Relaxed structures: NaAlP2Se6

In NaAlP2Se6, a fraction x of the Se atoms was replaced by S. Every composition used one cell of 10 atoms with 6 of these sites, and the atoms and the lattice relaxed.

NaAlP2Se6 (C2), relaxed in LDA (GPAW):
{"group": "C2", "cell": {"a": 6.33, "b": 10.975, "c": 6.908, "beta": 106.59}, "sites": [["Al", "2a", 0, 0.6666, 0], ["Na", "2a", 0, 0.0002, 0], ["P", "4c", 0.0524, 0.334, 0.1675], ["Se", "4c", 0.2087, 0.5128, 0.261], ["Se", "4c", 0.2155, 0.6797, 0.743], ["Se", "4c", 0.248, 0.8084, 0.2588]]}

NaAlP2Se6 (C2), relaxed in vdW-DF2 (VASP):
{"group": "C2", "cell": {"a": 6.643, "b": 11.519, "c": 7.387, "beta": 106.5}, "sites": [["Al", "2a", 0, 0.667, 0], ["Na", "2a", 0, 0.0003, 0], ["P", "4c", 0.0512, 0.3339, 0.1617], ["Se", "4c", 0.2071, 0.5099, 0.2517], ["Se", "4c", 0.221, 0.6811, 0.752], ["Se", "4c", 0.2499, 0.3097, 0.7505]]}

NaAlP2Se6 (C2), relaxed in r2SCAN+D3(BJ)-ATM (our DFT code):
{"group": "C2", "cell": {"a": 6.414, "b": 11.122, "c": 7.131, "beta": 106.49}, "sites": [["Al", "2a", 0, 0.6667, 0], ["Na", "2a", 0, 0.0002, 0], ["P", "4c", 0.0514, 0.3339, 0.1623], ["Se", "4c", 0.207, 0.5097, 0.2522], ["Se", "4c", 0.2215, 0.6815, 0.7511], ["Se", "4c", 0.2491, 0.3098, 0.7497]]}

NaAlP2Se4S2 (P1), relaxed in rVV10 (our DFT code):
10
Lattice="3.2146 -5.536 -0.0233 3.1803 5.5162 0.0606 -2.0143 0.0576 6.7517" pbc="T T T"
Al 3.199 1.828 0.036
P 3.135 -1.87 1.129
S 1.136 -2.118 1.618
Se 3.989 0.096 1.813
Se 1.258 1.956 1.755
Se 3.318 -2.034 5.02
Se 3.084 2.07 5.034
S 0.4 0.139 5.129
P 1.176 -1.715 5.632
Na -1.985 0.042 6.746

NaAlP2Se4S2 (P1), relaxed in r2SCAN+D3(BJ) (our DFT code):
10
Lattice="3.1697 -5.455 -0.0175 3.1333 5.434 0.0422 -1.9985 0.0427 6.7193" pbc="T T T"
Al 3.153 1.801 0.024
P 3.098 -1.839 1.106
S 1.128 -2.08 1.591
Se 1.231 1.94 1.716
Se 3.942 0.085 1.762
Se 3.24 -2.017 5.015
Se 3.037 2.021 5.026
S 0.375 0.112 5.123
P 1.145 -1.712 5.619
Na -1.972 0.028 6.715

NaAlP2Se4S2 (P1), relaxed in r2SCAN+D3(BJ)-ATM (our DFT code):
10
Lattice="3.1749 -5.4621 -0.0182 3.1376 5.4405 0.044 -2.0006 0.0441 6.7717" pbc="T T T"
Al 3.158 1.803 0.025
P 3.103 -1.843 1.107
S 1.132 -2.086 1.591
Se 1.233 1.946 1.719
Se 3.945 0.084 1.763
Se 3.245 -2.02 5.066
Se 3.041 2.028 5.077
S 0.38 0.113 5.177
P 1.149 -1.714 5.671
Na -1.974 0.03 6.768

NaAlP2Se3S3 (P1), relaxed in rVV10 (our DFT code):
10
Lattice="3.1639 -5.5078 0.0679 3.1379 5.493 -0.0083 -1.9607 -0.0414 6.6693" pbc="T T T"
Al 3.15 1.846 0.02
Na 3.113 5.462 0.105
P 3.113 -1.776 1.144
S 1.124 -2.087 1.651
S 3.857 0.077 1.697
Se 1.257 2.042 1.766
Se 0.382 0.053 4.898
Se 3.115 1.857 4.978
S 3.277 -2.119 5.121
P 1.268 -1.892 5.572

NaAlP2Se3S3 (P1), relaxed in r2SCAN+D3(BJ) (our DFT code):
10
Lattice="3.1197 -5.4254 0.0528 3.098 5.413 -0.006 -1.9479 -0.0312 6.6417" pbc="T T T"
Al 3.109 1.817 0.014
Na 3.077 5.385 0.097
P 3.074 -1.753 1.117
S 1.116 -2.057 1.619
S 3.814 0.072 1.655
Se 1.233 2.014 1.731
Se 0.355 0.054 4.91
Se 3.07 1.855 4.974
S 3.209 -2.073 5.106
P 1.231 -1.852 5.559

NaAlP2Se3S3 (P1), relaxed in LDA (GPAW):
10
Lattice="3.0857 -5.3603 0.0613 3.066 5.3492 0.0037 -1.9062 -0.0314 6.4802" pbc="T T T"
Al 3.078 1.797 0.029
Na 3.045 5.324 0.105
P 3.036 -1.732 1.122
S 1.073 -2.042 1.623
S 3.765 0.099 1.666
Se 1.235 1.977 1.739
Se 0.385 0.082 4.753
Se 3.039 1.814 4.824
S 3.229 -2.062 4.962
P 1.244 -1.834 5.403

NaAlP2Se3S3 (P1), relaxed in vdW-DF2 (VASP):
10
Lattice="3.221 -5.6187 0.0786 3.1915 5.6018 -0.0155 -1.993 -0.0517 6.8917" pbc="T T T"
Al 3.204 1.884 0.016
Na 3.164 5.568 0.102
P 3.171 -1.808 1.163
S 1.166 -2.115 1.667
S 3.931 0.053 1.714
Se 1.274 2.084 1.779
Se 0.386 0.032 5.105
Se 3.174 1.889 5.183
S 3.315 -2.162 5.334
P 1.295 -1.939 5.788

NaAlP2Se3S3 (P1), relaxed in r2SCAN+D3(BJ)-ATM (our DFT code):
10
Lattice="3.1241 -5.4316 0.053 3.1032 5.4197 -0.0044 -1.9495 -0.0301 6.6965" pbc="T T T"
Al 3.115 1.819 0.017
Na 3.082 5.392 0.097
P 3.078 -1.756 1.118
S 1.119 -2.06 1.619
S 3.817 0.07 1.656
Se 1.234 2.018 1.735
Se 0.362 0.055 4.965
Se 3.075 1.863 5.027
S 3.214 -2.077 5.162
P 1.235 -1.853 5.614

NaAlP2Se3S3 (P1), relaxed in optB88-vdW (CP2K):
10
Lattice="3.1583 -5.4957 0.0776 3.1276 5.4782 -0.0158 -1.9531 -0.0516 6.6643" pbc="T T T"
Na -0.027 -0.012 0.138
P 3.107 -1.773 1.141
S 1.12 -2.089 1.647
S 3.843 0.081 1.694
Se 1.264 2.038 1.759
Se 0.372 0.039 4.896
Se 3.11 1.823 4.973
S 3.28 -2.12 5.124
P 1.27 -1.904 5.573
Al 1.187 1.786 6.671

NaAlP2SeS5 (P1), relaxed in rVV10 (our DFT code):
10
Lattice="3.1431 -5.3855 0.021 3.0656 5.3409 0.0017 -1.9699 0.0028 6.5865" pbc="T T T"
P 3.085 -1.76 1.148
S 1.084 -1.995 1.629
S 3.9 0.071 1.662
Se 1.214 1.899 1.759
S 0.404 0.038 4.925
S 3.127 -2.102 4.955
S 2.993 1.958 4.97
P 1.155 -1.802 5.503
Na 4.232 -0.053 6.508
Al 1.147 1.764 6.588

NaAlP2SeS5 (P1), relaxed in r2SCAN+D3(BJ) (our DFT code):
10
Lattice="3.0999 -5.314 0.0152 3.0296 5.2736 0.0001 -1.9525 0.004 6.5545" pbc="T T T"
P 3.048 -1.738 1.121
S 1.078 -1.967 1.602
S 3.854 0.065 1.626
Se 1.19 1.882 1.724
S 3.075 -2.067 4.946
S 0.386 0.037 4.922
S 2.953 1.939 4.958
P 1.131 -1.776 5.483
Na 4.17 -0.047 6.478
Al 1.123 1.745 6.555

NaAlP2SeS5 (P1), relaxed in r2SCAN+D3(BJ)-ATM (our DFT code):
10
Lattice="3.1045 -5.3209 0.014 3.0342 5.2804 0.0017 -1.9551 0.0059 6.606" pbc="T T T"
P 3.052 -1.741 1.121
S 1.082 -1.972 1.602
S 3.857 0.063 1.626
Se 1.192 1.887 1.728
S 3.078 -2.07 4.996
S 0.39 0.038 4.973
S 2.957 1.947 5.008
P 1.133 -1.777 5.534
Na 4.177 -0.045 6.529
Al 1.125 1.749 6.607

NaAlP2S6 (C2), relaxed in rVV10 (our DFT code):
{"group": "C2", "cell": {"a": 6.133, "b": 10.636, "c": 6.808, "beta": 106.81}, "sites": [["Al", "2a", 0, 0.6666, 0], ["Na", "2a", 0, 0.0004, 0], ["P", "4c", 0.0554, 0.3339, 0.1708], ["S", "4c", 0.2071, 0.5069, 0.2549], ["S", "4c", 0.2222, 0.6839, 0.7486], ["S", "4c", 0.242, 0.3101, 0.7479]]}

NaAlP2S6 (C2), relaxed in r2SCAN+D3(BJ) (our DFT code):
{"group": "C2", "cell": {"a": 6.059, "b": 10.506, "c": 6.766, "beta": 106.71}, "sites": [["Al", "2a", 0, 0.6666, 0], ["Na", "2a", 0, 0.0003, 0], ["P", "4c", 0.0548, 0.3339, 0.1688], ["S", "4c", 0.2065, 0.5064, 0.2517], ["S", "4c", 0.2239, 0.6841, 0.7514], ["S", "4c", 0.2419, 0.3104, 0.7505]]}

NaAlP2S6 (C2), relaxed in LDA (GPAW):
{"group": "C2", "cell": {"a": 5.996, "b": 10.394, "c": 6.598, "beta": 106.77}, "sites": [["Al", "2a", 0, 0.6665, 0], ["Na", "2a", 0, 0.0004, 0], ["P", "4c", 0.0557, 0.3339, 0.1732], ["S", "4c", 0.208, 0.5089, 0.2582], ["S", "4c", 0.2191, 0.6827, 0.745], ["S", "4c", 0.2443, 0.3094, 0.744]]}

NaAlP2S6 (C2), relaxed in r2SCAN+D3(BJ)-ATM (our DFT code):
{"group": "C2", "cell": {"a": 6.068, "b": 10.52, "c": 6.815, "beta": 106.61}, "sites": [["Al", "2a", 0, 0.6667, 0], ["Na", "2a", 0, 0.0003, 0], ["P", "4c", 0.0544, 0.3339, 0.1676], ["S", "4c", 0.2054, 0.5063, 0.2497], ["S", "4c", 0.2243, 0.6845, 0.753], ["S", "4c", 0.242, 0.3102, 0.7522]]}
